Relaxed structures from a DFT study of interstitial H in amorphous In-Ga-Zn oxide (In:Ga:Zn = 1:3:6)

They can include metastable forms and reference structures, such as a clean host or a free molecule. Learned potentials proposed many of the starting structures, and made any amorphous part.

A periodic cell (Ga21HIn7O84Zn42, charge +1), relaxed in r2SCAN:
155
Lattice="12.4841 0 0 0 12.4841 0 0 0 12.4841" pbc="T T T"
O 6.879 3.006 0.039
Zn 1.137 5.125 0.137
Ga 3.6 7.528 0.056
O 0.457 10.909 0.286
Zn 11.335 3.756 0.528
Zn 6.21 4.738 0.545
Zn 2.273 11.523 0.737
O 9.653 2.787 0.802
O 2.494 6.16 1.024
O 11.176 0.514 1.133
O 1.561 0.842 1.143
O 8.082 0.25 1.244
In 10.723 6.984 1.3
O 9.124 5.625 1.367
O 0.272 8.193 1.419
O 4.778 1.288 1.48
Zn 6.64 1.758 1.53
O 6.082 10.334 1.505
O 0.601 3.808 1.555
Zn 3.864 3.043 1.665
O 4.483 7.624 1.676
Ga 9.606 1.23 1.81
Ga 0.18 0.345 2.248
O 5.212 4.514 2.189
O 10.197 8.804 2.184
Zn 1.214 6.781 2.39
Ga 5.635 8.806 2.412
Zn 3.899 5.906 2.464
O 2.848 11.179 2.553
Zn 7.358 11.377 2.591
Zn 8.863 4.258 2.658
Zn 4.271 12.351 2.728
O 7.2 7.982 2.834
O 7.63 2.615 2.953
O 11.877 6.518 3.136
In 12.085 9.193 3.109
Ga 1.169 3.226 3.177
Ga 8.789 8.828 3.319
O 12.131 11.334 3.297
O 3.002 3.185 3.413
O 6.03 12.372 3.51
O 9.756 0.842 3.624
O 0.327 1.624 3.62
O 10.547 3.759 3.574
Zn 6.252 3.86 3.773
O 2.634 6.599 3.827
O 8.624 10.597 3.762
O 4.898 9.235 4.028
Zn 1.73 11.086 4.035
Ga 11.541 5.125 4.231
O 7.779 4.939 4.316
Zn 7.239 6.736 4.328
Zn 10.307 11.44 4.284
Zn 11.056 2.122 4.416
Zn 8.143 1.598 4.51
Zn 3.215 8.421 4.46
O 1.478 9.228 4.45
O 0.751 4.411 4.621
O 8.923 7.638 4.718
H 0.871 0.528 4.904
O 3.828 0.715 4.938
Ga 3.684 2.584 5.042
O 11.355 8.941 5.053
Ga 5.489 12.46 5.23
O 5.429 3.101 5.346
Ga 1.901 5.771 5.332
O 1.132 12.246 5.476
Ga 10.418 7.522 5.689
O 10.71 5.639 5.843
O 7.102 0.635 5.918
In 5.813 9.185 5.873
Zn 8.831 4.768 5.952
O 8.694 2.809 6.093
O 6.458 7.133 6.109
Zn 0.537 8.774 6.117
O 11.364 1.695 6.258
O 3.333 5.202 6.318
O 0.715 6.822 6.276
O 10.241 11.382 6.271
O 2.413 2.515 6.399
O 3.93 8.204 6.374
O 5.042 11.089 6.375
Zn 2.542 0.517 6.663
Zn 6.742 2.514 6.689
Zn 4.753 6.403 6.825
Zn 12.025 12.053 6.792
O 7.57 9.659 6.894
Zn 0.492 2.438 6.991
In 8.206 11.657 7.032
Ga 9.895 2.103 7.333
Zn 12.082 5.776 7.448
O 10.016 7.938 7.443
In 7.943 7.542 7.633
Zn 10.393 9.808 7.572
O 12.396 9.999 7.573
Zn 2.703 4.039 7.705
O 8.44 5.442 7.79
O 0.723 4.127 7.923
O 0.732 0.627 7.954
Zn 3.272 8.819 7.988
O 3.843 0.478 8.076
O 9.133 0.687 8.18
Ga 4.96 11.503 8.199
O 6.757 2.751 8.55
O 10.505 3.234 8.625
O 5.401 6.042 8.63
O 6.723 11.831 8.661
Zn 5.728 4.241 8.845
O 1.738 8.074 8.785
O 4.304 10.016 9.034
Ga 9.508 4.722 9.083
O 3.797 3.495 9.214
O 11.187 5.702 9.242
Ga 0.558 9.441 9.215
O 9.446 10.457 9.24
Ga 3.721 1.645 9.511
O 7.285 8.256 9.468
Zn 7.419 10.158 9.543
Zn 6.93 1.128 9.614
Ga 0.963 0.086 9.692
Zn 10.011 12.371 9.663
In 12.362 3.946 9.827
O 1.571 10.837 9.856
Zn 2.136 6.928 10.246
In 5.763 7.188 10.389
O 11.748 0.03 10.464
O 5.169 1.132 10.481
O 2.161 1.251 10.459
O 11.933 8.768 10.55
O 1.488 5.154 10.651
Zn 3.212 10.092 10.692
O 9.012 4.391 10.832
Zn 11.307 6.84 10.804
O 8.499 1.096 10.947
Zn 9.938 9.343 10.864
Zn 3.359 4.416 10.972
O 3.91 6.314 11.085
O 6.992 10.97 11.343
O 12.285 2.873 11.516
O 2.292 8.502 11.602
O 4.94 8.758 11.624
O 9.758 7.615 11.736
Ga 8.532 2.857 11.754
O 6.693 6.027 11.804
O 9.864 11.06 11.916
Zn 8.569 6.075 12.016
Ga 8.299 12.031 12.021
Zn 4.333 0.985 12.14
O 3.909 11.391 12.09
Zn 1.457 2.167 12.218
Zn 0.554 9.069 12.238
Ga 11.522 11.863 12.18
O 3.272 3.041 12.321
Ga 5.506 10.385 12.259
O 11.74 5.702 12.4

A periodic cell (Ga21HIn7O84Zn42, charge +1), relaxed in HSE06:
155
Lattice="12.4841 0 0 0 12.4841 0 0 0 12.4841" pbc="T T T"
O 6.89 3.018 0.034
Zn 1.137 5.124 0.142
Ga 3.604 7.532 0.05
O 0.452 10.904 0.274
Zn 11.338 3.757 0.524
Zn 6.214 4.74 0.547
O 9.663 2.767 0.788
Zn 2.264 11.507 0.758
O 2.49 6.17 1.022
O 11.173 0.498 1.139
O 1.545 0.829 1.135
O 8.082 0.254 1.235
In 10.735 6.968 1.305
O 9.149 5.61 1.368
O 0.281 8.206 1.437
O 4.783 1.299 1.474
Zn 6.648 1.77 1.519
O 6.093 10.308 1.494
O 0.598 3.804 1.559
Zn 3.866 3.05 1.656
O 4.47 7.643 1.672
Ga 9.609 1.222 1.801
Ga 0.175 0.342 2.249
O 5.204 4.523 2.188
O 10.207 8.782 2.169
Zn 1.227 6.799 2.402
Ga 5.641 8.796 2.414
Zn 3.897 5.924 2.451
O 2.844 11.208 2.571
Zn 7.345 11.378 2.576
Zn 8.865 4.271 2.688
Zn 4.254 12.397 2.749
O 7.201 7.961 2.814
O 7.619 2.625 2.956
O 11.882 6.508 3.125
In 12.074 9.195 3.105
Ga 1.169 3.221 3.174
Ga 8.785 8.816 3.279
O 12.132 11.325 3.291
O 2.997 3.159 3.41
O 6.021 12.353 3.514
O 9.755 0.848 3.615
O 0.326 1.621 3.612
O 10.547 3.765 3.598
O 8.634 10.583 3.71
Zn 6.247 3.867 3.777
O 2.645 6.6 3.837
O 4.926 9.203 4.041
Zn 1.718 11.071 4.043
Ga 11.552 5.128 4.229
O 7.769 4.949 4.326
Zn 7.243 6.75 4.343
Zn 10.289 11.437 4.275
Zn 11.064 2.117 4.414
Zn 8.15 1.609 4.506
Zn 3.227 8.421 4.479
O 1.484 9.219 4.454
O 0.761 4.418 4.608
O 8.927 7.65 4.689
H 0.872 0.53 4.899
O 3.844 0.715 4.944
Ga 3.685 2.578 5.038
O 11.363 8.921 5.038
Ga 5.5 12.452 5.231
O 5.422 3.1 5.347
Ga 1.91 5.768 5.332
O 1.135 12.255 5.471
Ga 10.402 7.526 5.674
O 10.712 5.651 5.831
O 7.111 0.625 5.91
In 5.821 9.191 5.886
Zn 8.834 4.766 5.957
O 8.692 2.806 6.1
O 6.47 7.151 6.126
Zn 0.53 8.753 6.11
O 11.361 1.698 6.26
O 3.335 5.215 6.33
O 0.724 6.806 6.281
O 10.234 11.377 6.263
O 2.412 2.515 6.389
O 3.95 8.218 6.393
O 5.05 11.09 6.379
Zn 2.549 0.524 6.662
Zn 6.743 2.502 6.686
Zn 4.758 6.416 6.848
Zn 12.031 12.038 6.781
O 7.571 9.679 6.895
Zn 0.49 2.417 7.012
In 8.21 11.666 7.04
Ga 9.897 2.103 7.335
Zn 12.076 5.754 7.434
O 9.992 7.94 7.42
In 7.941 7.543 7.643
Zn 10.385 9.805 7.569
O 12.388 9.983 7.575
Zn 2.693 4.035 7.694
O 8.45 5.452 7.794
O 0.715 4.112 7.933
O 0.735 0.613 7.954
Zn 3.284 8.844 7.999
O 3.847 0.484 8.08
O 9.16 0.675 8.173
Ga 4.967 11.516 8.197
O 6.731 2.743 8.544
O 10.503 3.243 8.615
O 5.403 6.037 8.648
O 6.724 11.841 8.659
O 1.754 8.087 8.786
Zn 5.7 4.227 8.857
O 4.303 10.047 9.042
Ga 9.507 4.722 9.083
O 3.779 3.489 9.215
O 11.183 5.7 9.241
Ga 0.558 9.433 9.212
O 9.444 10.447 9.243
Ga 3.714 1.643 9.516
O 7.259 8.257 9.452
Zn 7.418 10.16 9.54
Zn 6.91 1.136 9.628
Ga 0.96 0.08 9.691
Zn 10.009 12.356 9.672
In 12.361 3.97 9.831
O 1.559 10.833 9.848
Zn 2.15 6.942 10.25
In 5.772 7.178 10.399
O 11.751 0.038 10.468
O 5.152 1.143 10.495
O 2.162 1.233 10.46
O 11.942 8.76 10.549
O 1.479 5.175 10.648
Zn 3.203 10.106 10.693
O 9.006 4.388 10.826
Zn 11.303 6.838 10.806
O 8.485 1.099 10.949
Zn 9.949 9.345 10.878
Zn 3.335 4.421 10.964
O 3.916 6.315 11.089
O 6.99 10.97 11.347
O 12.294 2.896 11.504
O 2.3 8.51 11.606
O 4.947 8.749 11.615
O 9.761 7.614 11.738
Ga 8.538 2.859 11.754
O 6.698 6.045 11.821
O 9.863 11.079 11.903
Zn 8.574 6.077 12.03
Ga 8.294 12.035 12.016
Zn 4.314 0.954 12.147
O 3.911 11.373 12.106
Zn 1.452 2.16 12.214
Zn 0.558 9.063 12.244
Ga 11.525 11.866 12.178
O 3.246 3.061 12.324
Ga 5.51 10.368 12.258
O 11.744 5.711 12.404

A periodic cell (Ga21HIn7O84Zn42, net moment 1 μB), relaxed in r2SCAN:
155
Lattice="12.4841 0 0 0 12.4841 0 0 0 12.4841" pbc="T T T"
Ga 3.573 7.578 0.05
O 6.879 3.014 0.095
Zn 1.057 5.353 0.218
O 0.431 10.842 0.431
Zn 11.362 3.72 0.52
Zn 6.231 4.77 0.585
Zn 2.252 11.526 0.732
O 9.685 2.74 0.832
O 1.536 0.856 0.912
O 2.434 6.336 1.089
O 8.1 0.276 1.297
O 11.316 0.47 1.294
In 10.665 6.96 1.342
O 0.026 8.108 1.26
O 9.032 5.628 1.393
O 4.707 1.386 1.517
O 0.664 3.832 1.488
O 6.128 10.287 1.5
Zn 6.607 1.756 1.587
Zn 3.863 3.181 1.649
O 4.544 7.641 1.62
Ga 9.71 1.17 1.833
O 5.205 4.606 2.216
O 10.093 8.85 2.175
Ga 0.488 0.289 2.394
Zn 3.869 6 2.491
Zn 1.272 7.192 2.533
Ga 5.586 8.836 2.478
Zn 7.258 11.436 2.625
Zn 8.867 4.233 2.678
O 2.267 11.815 2.791
Zn 3.948 0.231 2.91
O 7.15 8.032 2.941
In 11.995 9.335 2.942
O 7.556 2.659 3
O 11.864 6.534 3.133
Ga 1.188 3.312 3.151
O 3.024 3.241 3.431
Ga 8.73 8.916 3.353
O 1.576 9.088 3.45
O 5.814 12.339 3.443
O 12.118 11.387 3.53
O 0.406 1.71 3.591
O 10.549 3.756 3.61
O 9.75 0.889 3.666
Zn 6.232 3.935 3.81
O 8.555 10.685 3.797
O 2.685 6.619 3.919
O 4.81 9.297 4.059
Ga 11.542 5.149 4.223
O 7.816 4.952 4.348
Zn 10.273 11.495 4.315
Zn 11.161 2.092 4.38
Zn 7.305 6.747 4.367
Zn 1.651 10.862 4.356
Zn 8.193 1.704 4.54
O 0.751 4.436 4.634
Zn 3.094 8.505 4.619
O 8.961 7.729 4.74
O 3.843 0.826 4.966
O 11.548 8.913 5.018
Ga 3.663 2.714 5.112
Ga 5.486 12.473 5.202
O 5.421 3.19 5.401
Ga 1.906 5.777 5.367
H 1.47 12.076 5.53
Ga 10.489 7.583 5.655
O 10.714 5.676 5.842
O 7.096 0.668 5.869
In 5.802 9.162 5.88
Zn 8.859 4.796 5.988
O 2.154 9.848 6.009
O 6.493 7.108 6.13
O 8.669 2.839 6.152
O 11.336 1.666 6.262
O 3.338 5.129 6.325
O 0.735 6.834 6.328
Zn 0.537 8.815 6.275
O 10.148 11.332 6.284
O 2.38 2.49 6.436
O 4.023 8.094 6.431
O 5.114 11.117 6.368
Zn 2.503 0.457 6.567
Zn 6.717 2.522 6.714
Zn 0.472 2.433 6.941
Zn 4.771 6.349 6.865
O 7.554 9.661 6.929
In 8.142 11.682 7.029
Zn 11.816 12.044 6.955
Ga 9.882 2.109 7.357
Zn 12.045 5.789 7.448
O 10.017 7.925 7.42
In 7.947 7.536 7.649
Zn 2.657 4.035 7.744
Zn 3.059 9.165 7.681
Zn 10.259 9.79 7.695
O 12.2 10.095 7.717
O 8.432 5.435 7.828
O 0.726 0.538 7.853
O 0.686 4.119 7.923
O 3.832 0.537 8.005
O 9.192 0.646 8.185
Ga 4.938 11.555 8.179
O 6.724 2.697 8.587
O 10.498 3.239 8.639
O 5.437 6.007 8.652
O 6.699 11.861 8.68
O 1.72 8.218 8.752
Zn 5.743 4.216 8.891
O 4.213 10.082 8.948
Ga 9.496 4.713 9.117
O 3.795 3.533 9.227
O 11.155 5.724 9.252
Ga 0.511 9.516 9.27
O 9.381 10.468 9.348
Ga 3.693 1.674 9.465
O 7.263 8.268 9.473
Zn 7.376 10.171 9.567
Ga 0.936 0.127 9.665
Zn 6.863 1.112 9.705
Zn 9.977 12.375 9.755
In 12.364 4.009 9.85
O 1.537 10.896 9.945
Zn 2.139 7.025 10.164
O 2.077 1.393 10.325
In 5.736 7.204 10.379
O 11.752 0.037 10.507
O 5.072 1.096 10.506
O 11.88 8.781 10.564
Zn 3.233 10.094 10.647
O 1.448 5.268 10.679
Zn 11.257 6.859 10.829
O 8.985 4.377 10.861
O 8.47 1.098 10.98
Zn 3.303 4.487 10.964
Zn 9.921 9.382 10.969
O 3.87 6.374 11.069
O 6.976 11.015 11.372
O 12.223 2.852 11.466
O 2.279 8.561 11.591
O 4.914 8.815 11.568
Ga 8.531 2.851 11.81
O 6.662 6.015 11.778
O 9.705 7.626 11.762
Zn 8.537 6.078 12.016
O 9.902 11.133 11.98
Ga 8.3 12.038 12.081
Zn 4.242 1.051 12.184
Zn 1.435 2.297 12.177
Zn 0.525 9.058 12.208
O 3.881 11.384 12.17
O 3.279 3.107 12.301
Ga 5.497 10.399 12.289
Ga 11.597 11.924 12.269
O 11.635 5.646 12.38

A periodic cell (Ga21HIn7O84Zn42, net moment 1 μB), relaxed in HSE06:
155
Lattice="12.4841 0 0 0 12.4841 0 0 0 12.4841" pbc="T T T"
O 6.908 2.992 0.034
Ga 3.585 7.563 0.04
Zn 1.123 5.182 0.115
O 0.465 10.85 0.345
Zn 6.232 4.723 0.531
Zn 11.335 3.798 0.555
Zn 2.256 11.534 0.707
O 9.711 2.705 0.784
O 1.547 0.868 0.91
O 2.478 6.211 1.011
O 8.103 0.275 1.259
O 11.309 0.424 1.29
In 10.729 6.979 1.324
O 9.162 5.586 1.367
O 0.234 8.175 1.432
O 4.738 1.373 1.531
Zn 6.636 1.771 1.546
O 6.136 10.287 1.453
Zn 3.841 3.139 1.637
O 0.594 3.903 1.569
O 4.428 7.7 1.671
Ga 9.709 1.158 1.803
O 5.203 4.562 2.171
O 10.185 8.802 2.183
Ga 0.478 0.26 2.341
Zn 3.894 5.958 2.431
Zn 1.205 6.799 2.428
Ga 5.636 8.818 2.406
Zn 7.269 11.425 2.588
Zn 8.84 4.275 2.708
O 2.3 11.746 2.741
O 7.182 7.961 2.795
Zn 3.985 0.168 2.887
O 7.56 2.664 2.983
O 11.857 6.491 3.139
In 12.063 9.222 3.097
Ga 1.167 3.271 3.16
Ga 8.749 8.848 3.274
O 2.996 3.223 3.419
O 12.158 11.336 3.496
O 5.824 12.267 3.461
O 9.74 0.86 3.637
O 0.411 1.65 3.581
O 10.524 3.756 3.598
O 8.581 10.617 3.693
Zn 6.208 3.906 3.793
O 2.641 6.553 3.837
O 4.879 9.244 4.014
Ga 11.515 5.121 4.248
Zn 10.274 11.431 4.24
Zn 11.147 2.079 4.303
O 7.746 4.986 4.326
Zn 7.197 6.781 4.346
O 1.438 9.091 4.317
Zn 1.594 11.024 4.352
Zn 8.192 1.701 4.522
Zn 3.209 8.384 4.468
O 0.726 4.403 4.639
O 8.863 7.708 4.711
O 3.822 0.785 4.929
O 11.347 8.894 5.033
Ga 3.647 2.656 5.07
Ga 5.486 12.48 5.202
Ga 1.897 5.744 5.337
O 5.388 3.148 5.375
Ga 10.345 7.549 5.683
O 10.664 5.669 5.838
O 7.104 0.661 5.865
In 5.781 9.219 5.871
Zn 8.761 4.84 5.982
O 8.593 2.881 6.137
O 6.421 7.174 6.12
Zn 0.516 8.701 6.07
O 11.284 1.853 6.212
O 1.948 11.222 6.239
O 10.13 11.289 6.212
O 3.326 5.177 6.328
O 0.734 6.78 6.301
O 2.393 2.471 6.431
O 3.914 8.238 6.374
O 5.099 11.145 6.388
Zn 2.611 0.487 6.661
Zn 6.662 2.5 6.713
H 1.18 11.008 6.798
Zn 0.484 2.451 6.925
Zn 4.706 6.445 6.866
O 7.495 9.699 6.959
In 8.179 11.687 7.01
Zn 11.415 12.437 7.025
Ga 9.832 2.261 7.337
Zn 12.034 5.774 7.428
O 9.937 7.948 7.431
Zn 10.401 9.795 7.609
O 12.374 9.89 7.58
Zn 2.663 4.047 7.73
In 7.879 7.58 7.658
O 8.391 5.484 7.832
O 0.531 0.596 7.864
O 0.685 4.123 7.915
Zn 3.238 9.059 7.899
O 3.97 0.618 8.042
O 9.495 0.605 8.038
Ga 5.014 11.6 8.195
O 6.75 2.743 8.581
O 5.423 6.077 8.643
O 10.45 3.307 8.659
O 6.784 11.933 8.665
O 1.822 8.156 8.781
Zn 5.752 4.272 8.855
O 4.301 10.156 9.031
Ga 9.472 4.797 9.125
O 3.82 3.549 9.21
O 11.158 5.752 9.241
Ga 0.562 9.433 9.218
O 9.462 10.483 9.281
Ga 3.716 1.705 9.502
O 7.273 8.292 9.498
Zn 7.442 10.196 9.527
Ga 0.891 0.113 9.616
Zn 6.834 1.176 9.734
In 12.344 4.019 9.816
O 1.537 10.885 9.823
Zn 9.979 12.4 9.778
Zn 2.187 6.973 10.202
O 2.068 1.36 10.269
In 5.772 7.209 10.406
O 11.76 0.078 10.535
O 5.082 1.141 10.556
O 1.484 5.212 10.619
O 11.942 8.777 10.56
Zn 3.192 10.137 10.673
Zn 11.284 6.875 10.817
O 8.505 1.093 10.928
O 8.99 4.417 10.864
Zn 9.958 9.386 10.914
Zn 3.346 4.462 10.95
O 3.917 6.347 11.087
O 6.982 11.023 11.333
O 12.242 2.962 11.491
O 2.295 8.547 11.592
O 4.93 8.784 11.595
Ga 8.573 2.859 11.775
O 6.688 6.063 11.832
O 9.749 7.651 11.768
O 9.896 11.127 11.949
Ga 8.3 12.039 12.048
Zn 1.419 2.214 12.078
Zn 8.563 6.111 12.051
Zn 4.235 1.03 12.214
Ga 5.512 10.391 12.242
O 3.894 11.382 12.152
O 3.244 3.078 12.287
Zn 0.546 9.03 12.251
Ga 11.589 11.899 12.255
O 11.729 5.74 12.391

A periodic cell (Ga21HIn7O84Zn42, charge -1), relaxed in r2SCAN:
155
Lattice="12.4841 0 0 0 12.4841 0 0 0 12.4841" pbc="T T T"
Ga 3.587 7.57 0.047
O 6.886 3.03 0.108
Zn 1.034 5.394 0.236
Zn 11.372 3.675 0.489
Zn 6.253 4.793 0.601
O 0.349 10.734 0.578
O 1.447 0.767 0.847
O 9.686 2.732 0.834
Zn 2.214 11.444 0.802
O 2.451 6.331 1.092
O 0.008 8.005 1.168
O 8.078 0.276 1.301
O 11.273 0.453 1.339
In 10.651 6.927 1.336
O 8.998 5.619 1.381
O 4.684 1.367 1.478
O 0.683 3.807 1.459
O 6.131 10.291 1.497
Zn 6.58 1.748 1.573
O 4.588 7.618 1.6
Zn 3.898 3.184 1.653
Ga 9.676 1.173 1.861
O 10.115 8.853 2.121
O 5.223 4.613 2.228
Ga 0.482 0.306 2.406
Zn 3.878 6.009 2.505
Zn 1.268 7.199 2.538
Ga 5.614 8.823 2.468
Zn 7.255 11.433 2.642
Zn 8.868 4.223 2.674
In 12.042 9.399 2.781
O 2.271 11.848 2.82
Zn 3.954 0.241 2.911
O 7.19 8.031 2.912
O 7.552 2.643 2.993
Ga 1.204 3.335 3.146
O 11.857 6.501 3.106
Ga 8.772 8.921 3.323
O 1.577 9.058 3.302
O 3.038 3.231 3.432
O 5.821 12.366 3.448
O 12.136 11.405 3.532
O 0.407 1.741 3.57
O 10.544 3.754 3.616
O 9.744 0.89 3.692
Zn 6.239 3.927 3.822
O 8.588 10.686 3.778
O 2.717 6.63 3.932
O 4.844 9.284 4.047
Ga 11.547 5.143 4.226
O 7.824 4.946 4.342
Zn 1.607 10.864 4.348
Zn 10.304 11.483 4.346
Zn 11.171 2.092 4.388
Zn 7.338 6.755 4.352
Zn 8.188 1.707 4.551
O 0.771 4.46 4.616
Zn 3.089 8.552 4.592
O 9.004 7.723 4.697
O 11.563 8.947 4.919
O 3.822 0.815 4.979
Ga 3.652 2.706 5.128
Ga 5.473 12.477 5.21
O 5.423 3.168 5.404
Ga 1.929 5.798 5.371
Ga 10.54 7.613 5.604
O 10.723 5.694 5.835
H 1.132 12.211 5.753
O 7.092 0.666 5.876
In 5.81 9.142 5.887
O 2.159 9.842 5.918
Zn 8.871 4.8 5.984
O 6.559 7.099 6.126
O 8.673 2.841 6.167
Zn 0.541 8.85 6.192
O 11.357 1.693 6.26
O 3.354 5.118 6.321
O 0.735 6.856 6.304
O 10.206 11.399 6.312
O 2.361 2.498 6.446
O 4.074 8.075 6.442
O 5.121 11.105 6.36
Zn 2.428 0.467 6.553
Zn 6.724 2.517 6.726
Zn 12.053 12.05 6.837
Zn 4.801 6.35 6.868
O 7.586 9.676 6.898
In 8.168 11.694 7.032
Zn 0.455 2.446 7.051
Ga 9.904 2.09 7.355
Zn 12.049 5.826 7.443
O 10.075 7.979 7.374
In 8.011 7.57 7.618
Zn 3.037 9.178 7.603
Zn 2.666 4.039 7.741
Zn 10.312 9.855 7.665
O 12.257 10.123 7.68
O 8.459 5.458 7.821
O 0.7 4.175 7.941
O 3.789 0.522 7.991
O 0.611 0.698 8.083
O 9.153 0.677 8.22
Ga 4.918 11.55 8.162
O 6.699 2.68 8.598
O 10.512 3.244 8.628
O 5.422 5.975 8.663
O 6.684 11.849 8.667
O 1.738 8.233 8.75
Zn 5.71 4.187 8.914
O 4.166 10.092 8.929
Ga 9.502 4.708 9.107
O 3.76 3.504 9.248
O 11.148 5.74 9.243
Ga 0.52 9.526 9.246
O 9.398 10.483 9.345
O 7.269 8.273 9.439
Ga 3.695 1.639 9.471
Zn 7.383 10.178 9.558
Zn 6.864 1.088 9.713
Zn 10.009 12.395 9.747
Ga 0.906 0.157 9.809
In 12.364 4.047 9.861
O 1.483 10.897 10.022
Zn 2.162 7.039 10.15
In 5.746 7.201 10.356
O 5.079 1.077 10.52
O 2.19 1.279 10.493
O 11.873 8.778 10.528
O 11.717 0.004 10.629
Zn 3.216 10.101 10.632
O 1.442 5.3 10.693
O 8.986 4.356 10.848
Zn 11.261 6.861 10.828
O 8.47 1.083 10.998
Zn 3.287 4.492 10.979
Zn 9.916 9.375 10.959
O 3.878 6.374 11.061
O 12.248 2.825 11.431
O 6.96 11.017 11.364
O 2.297 8.564 11.597
O 4.932 8.805 11.555
O 9.696 7.61 11.737
Ga 8.528 2.839 11.814
O 6.666 6.007 11.757
Zn 8.542 6.059 11.987
O 9.864 11.065 12.05
Ga 8.293 12.019 12.092
Zn 4.116 0.993 12.154
Zn 1.439 2.318 12.242
Zn 0.523 9.024 12.166
O 3.842 11.342 12.2
O 3.268 3.138 12.33
Ga 5.486 10.394 12.287
O 11.605 5.592 12.351
Ga 11.556 11.857 12.362

A periodic cell (Ga21HIn7O84Zn42, charge -1), relaxed in HSE06:
155
Lattice="12.4841 0 0 0 12.4841 0 0 0 12.4841" pbc="T T T"
Ga 3.591 7.576 0.043
O 6.896 3.034 0.098
Zn 1.044 5.382 0.235
Zn 11.375 3.694 0.491
O 0.39 10.789 0.491
Zn 6.242 4.782 0.598
O 9.698 2.716 0.814
Zn 2.225 11.475 0.787
O 1.497 0.81 0.894
O 2.449 6.343 1.089
O 0.01 8.045 1.192
O 8.09 0.279 1.292
O 11.293 0.455 1.318
In 10.675 6.934 1.332
O 9.046 5.614 1.389
O 4.705 1.369 1.487
O 0.671 3.824 1.475
O 6.129 10.276 1.494
Zn 6.601 1.761 1.566
O 4.57 7.641 1.604
Zn 3.886 3.169 1.653
Ga 9.696 1.165 1.84
O 10.121 8.833 2.133
O 5.204 4.609 2.223
Ga 0.487 0.29 2.402
Zn 3.878 6.023 2.497
Zn 1.289 7.208 2.536
Ga 5.617 8.818 2.475
Zn 7.25 11.432 2.625
Zn 8.87 4.247 2.709
O 2.27 11.829 2.814
Zn 3.953 0.232 2.909
O 7.187 8.013 2.901
In 12.024 9.344 2.856
O 7.547 2.66 2.997
Ga 1.194 3.32 3.145
O 11.869 6.514 3.103
Ga 8.76 8.907 3.304
O 1.562 9.041 3.346
O 3.023 3.199 3.429
O 12.117 11.377 3.503
O 5.813 12.338 3.451
O 0.392 1.73 3.56
O 10.549 3.773 3.635
O 9.745 0.897 3.67
O 8.586 10.671 3.744
Zn 6.227 3.927 3.823
O 2.735 6.628 3.944
O 4.87 9.262 4.067
Ga 11.562 5.16 4.224
Zn 1.596 10.855 4.346
Zn 10.284 11.486 4.329
Zn 11.167 2.097 4.385
O 7.803 4.958 4.354
Zn 7.333 6.771 4.378
Zn 8.192 1.707 4.539
O 0.778 4.466 4.605
Zn 3.103 8.554 4.615
O 9.002 7.729 4.687
O 3.82 0.788 4.982
O 11.558 8.926 4.957
Ga 3.646 2.665 5.112
Ga 5.474 12.461 5.205
O 5.403 3.15 5.393
Ga 1.941 5.793 5.371
Ga 10.511 7.61 5.624
H 1.107 12.206 5.717
O 10.725 5.701 5.828
O 7.093 0.653 5.861
In 5.816 9.149 5.909
O 2.155 9.842 5.932
Zn 8.87 4.796 5.987
O 6.563 7.118 6.15
O 8.665 2.837 6.161
Zn 0.553 8.824 6.213
O 11.343 1.704 6.259
O 0.744 6.833 6.311
O 10.19 11.397 6.3
O 2.357 2.493 6.43
O 3.351 5.143 6.351
O 5.129 11.106 6.369
O 4.092 8.095 6.468
Zn 2.419 0.461 6.572
Zn 6.716 2.5 6.711
Zn 12.051 12.017 6.814
Zn 4.796 6.371 6.907
O 7.583 9.693 6.91
Zn 0.45 2.427 7.049
In 8.161 11.702 7.031
Ga 9.895 2.094 7.351
Zn 12.053 5.793 7.431
O 10.037 7.979 7.38
In 7.996 7.565 7.642
Zn 3.041 9.193 7.618
Zn 2.658 4.024 7.727
Zn 10.295 9.853 7.659
O 12.239 10.105 7.688
O 8.47 5.465 7.824
O 3.794 0.526 8.001
O 0.64 0.662 8.041
O 0.692 4.147 7.953
O 9.155 0.673 8.204
Ga 4.922 11.558 8.164
O 6.679 2.677 8.579
O 10.501 3.246 8.622
O 5.441 5.974 8.689
O 6.683 11.856 8.667
O 1.737 8.234 8.752
Zn 5.686 4.176 8.921
O 4.166 10.115 8.938
Ga 9.503 4.707 9.108
O 3.748 3.498 9.245
O 11.15 5.732 9.244
Ga 0.516 9.517 9.247
O 9.394 10.48 9.347
O 7.247 8.275 9.438
Ga 3.686 1.637 9.477
Zn 7.384 10.181 9.555
Zn 6.854 1.099 9.706
Zn 9.996 12.389 9.739
Ga 0.903 0.145 9.778
In 12.366 4.064 9.865
O 1.48 10.895 9.994
Zn 2.172 7.051 10.16
In 5.757 7.194 10.377
O 5.072 1.098 10.524
O 2.167 1.279 10.468
O 11.881 8.777 10.536
O 11.717 0.03 10.599
Zn 3.209 10.114 10.635
O 1.443 5.307 10.687
O 8.977 4.358 10.843
Zn 11.256 6.867 10.824
O 8.46 1.088 10.994
Zn 3.276 4.494 10.97
Zn 9.928 9.383 10.967
O 3.886 6.373 11.069
O 12.255 2.856 11.428
O 6.967 11.011 11.373
O 2.303 8.567 11.597
O 4.939 8.797 11.557
O 9.697 7.615 11.738
Ga 8.536 2.841 11.81
O 6.672 6.028 11.789
Zn 8.55 6.061 12.013
O 9.871 11.091 12.033
Ga 8.292 12.026 12.083
Zn 4.141 1.001 12.167
Zn 1.436 2.303 12.221
Zn 0.53 9.042 12.18
O 3.861 11.344 12.196
O 3.263 3.14 12.324
Ga 5.492 10.382 12.286
Ga 11.563 11.877 12.329
O 11.618 5.616 12.352
